Relaxed structures from a DFT study of the aqueous cleavage of the Si-N bond of Si(NH2)2(OH)-NHSiH3 (a cluster model of silicon nitride) by NH3; 3 further explicit waters

They can include metastable forms and fragments. Learned potentials proposed many of the starting structures.

The reactants' complex (18 H, 4 N, 4 O and 2 Si atoms, singlet), relaxed in B3LYP-D4 in a continuum of water:
28
pbc="F F F"
N -1.63 -0.416 1.049
Si -0.36 0.061 -0.031
N -0.243 1.768 0.199
O 0.901 -0.88 0.435
N -0.59 -0.149 -1.725
Si -0.25 -1.496 -2.756
N 3.059 -1.035 -1.12
O -2.764 2.904 -0.517
O -0.998 0.399 3.671
O 1.62 -0.522 3.126
H -2.544 0.005 0.874
H -1.759 -1.422 1.166
H -0.149 2.1 1.16
H 0.415 2.275 -0.393
H 3.922 -0.93 -0.581
H -1.066 0.628 -2.188
H -1.377 -1.712 -3.699
H -0.063 -2.708 -1.922
H 0.979 -1.309 -3.573
H 3.122 -1.934 -1.604
H 3.075 -0.312 -1.844
H 1.733 -0.929 -0.164
H -1.884 2.507 -0.287
H -3.03 2.449 -1.33
H -1.261 0.145 2.742
H -1.067 1.365 3.693
H 1.446 -0.687 2.173
H 0.762 -0.165 3.445

The products' complex (18 H, 4 N, 4 O and 2 Si atoms, singlet), relaxed in B3LYP-D4 in a continuum of water:
28
pbc="F F F"
N -1.747 -0.087 2.031
Si -0.154 0.162 0.844
N 0.699 -1.018 1.784
O -1.129 -0.39 -0.4
N -0.213 -1.124 -2.982
Si 0.282 -2.79 -2.849
N 1.458 0.241 -0.389
O -0.093 1.747 1.113
O 2.191 2.874 1.607
O -2.256 3.18 1.132
H -1.556 0.194 2.997
H -2.103 -1.047 2.058
H 1.698 -1.174 1.685
H 0.382 -1.307 2.706
H -0.746 -0.581 -1.291
H -1.056 -0.954 -3.534
H -0.876 -3.559 -2.336
H 0.737 -3.412 -4.122
H 1.403 -2.842 -1.879
H 1.8 -0.659 -0.739
H 1.261 0.825 -1.206
H 0.505 -0.466 -3.294
H 2.24 0.689 0.097
H 2.41 2.648 2.522
H 1.294 2.426 1.433
H -2.514 0.506 1.705
H -1.412 2.613 1.106
H -2.504 3.302 0.205

An intermediate (18 H, 4 N, 4 O and 2 Si atoms, singlet), relaxed in B3LYP-D4 in a continuum of water:
28
pbc="F F F"
N 1.719 -1.28 -0.767
Si 0.566 0.318 -0.109
N 0.277 0.624 -1.821
O -0.466 1.598 0.463
N 1.995 0.915 0.697
Si 2.044 2.229 1.809
N -2.565 -0.375 2.136
O -0.321 -0.884 0.646
O -1.674 -1.028 -2.948
O -1.32 -2.929 -0.908
H 1.163 -1.924 -1.336
H 2.534 -1.015 -1.328
H 1.024 0.406 -2.479
H -1.01 -0.411 -2.519
H -0.357 2.449 0.019
H -0.078 1.554 -2.044
H 1.2 2.034 3.019
H 3.454 2.361 2.269
H 1.649 3.533 1.211
H -2.942 -1.244 2.522
H -2.395 0.248 2.93
H 2.88 0.424 0.583
H -3.316 0.052 1.588
H -1.129 -0.608 1.177
H -2.527 -0.579 -2.86
H 2.068 -1.825 0.025
H -1.523 -2.378 -1.695
H -0.948 -2.263 -0.282

An intermediate (18 H, 4 N, 4 O and 2 Si atoms, singlet), relaxed in B3LYP-D4 in a continuum of water:
28
pbc="F F F"
N -0.792 1.749 0.867
Si 0.465 0.642 0.319
N 2.067 0.737 0.962
O 0.071 -0.5 -0.745
N -0.051 -0.626 1.849
Si 0.298 -2.328 1.39
N 0.981 1.927 -1.128
O -3.325 0.757 0.049
O -2.245 -1.271 -1.545
O 1.884 -1.373 -2.39
H -0.952 1.786 1.874
H -0.743 2.712 0.533
H 2.332 0.375 1.873
H 2.768 1.38 0.606
H -1.32 -0.962 -1.235
H 0.367 -0.374 2.752
H 1.616 -2.428 0.739
H -0.808 -2.865 0.581
H 0.356 -3.093 2.665
H 1.708 1.517 -1.722
H 0.183 2.11 -1.745
H 1.329 2.837 -0.812
H -2.45 1.133 0.331
H -3.065 0.019 -0.548
H -2.288 -1.043 -2.485
H -1.063 -0.524 1.99
H 1.502 -1.268 -3.272
H 1.174 -1.024 -1.754

An intermediate (18 H, 4 N, 4 O and 2 Si atoms, singlet), relaxed in B3LYP-D4 in a continuum of water:
28
pbc="F F F"
N -1.838 -0.116 -0.281
Si -0.177 0.21 0.194
N -0.603 2.211 -0.167
O 0.132 -1.5 0.453
N 0.217 0.67 1.829
Si 0.489 -0.402 3.151
N 1.068 0.38 -1.035
O -1.793 -0.745 -2.993
O -0.477 -3 -1.83
O 3.441 0.967 0.365
H -2.537 0.609 -0.129
H -2.212 -0.998 0.069
H 0.222 2.809 -0.057
H -0.952 2.37 -1.117
H -2.706 -0.921 -3.266
H -1.315 2.581 0.47
H 1.677 -1.28 2.972
H -0.666 -1.291 3.45
H 0.731 0.439 4.355
H 2.608 0.76 -0.145
H 1.011 1.137 -1.714
H 0.224 1.656 2.082
H 1.312 -0.477 -1.53
H 4.145 0.956 -0.3
H 1.065 -1.727 0.567
H -0.259 -2.521 -0.997
H -0.945 -2.32 -2.361
H -1.859 -0.455 -2.036

An intermediate (18 H, 4 N, 4 O and 2 Si atoms, singlet), relaxed in B3LYP-D4 in a continuum of water:
28
pbc="F F F"
N -0.441 -1.73 0.157
Si -0.772 -0.25 -0.711
N -2.337 0.25 -1.206
O 0.521 0.69 -1.123
N -0.984 0.745 1.02
Si -0.849 2.536 0.937
N -0.577 -1.255 -2.423
O 2.602 0.531 0.344
O 2.432 -2.109 0.026
O 1.386 0.278 2.603
H -0.74 -2.606 -0.271
H -0.654 -1.772 1.151
H -2.993 0.751 -0.615
H -2.773 -0.043 -2.075
H 1.375 0.672 -0.536
H -1.856 0.46 1.482
H -1.534 3.03 -0.273
H -1.509 3.087 2.145
H 0.582 2.887 0.939
H -1.281 -1.984 -2.58
H 0.339 -1.71 -2.47
H -0.623 -0.622 -3.227
H 1.939 0.399 1.75
H 3.304 1.185 0.223
H 2.666 -1.144 0.117
H 1.447 -2.075 0.077
H 1.55 -0.634 2.884
H -0.219 0.431 1.658
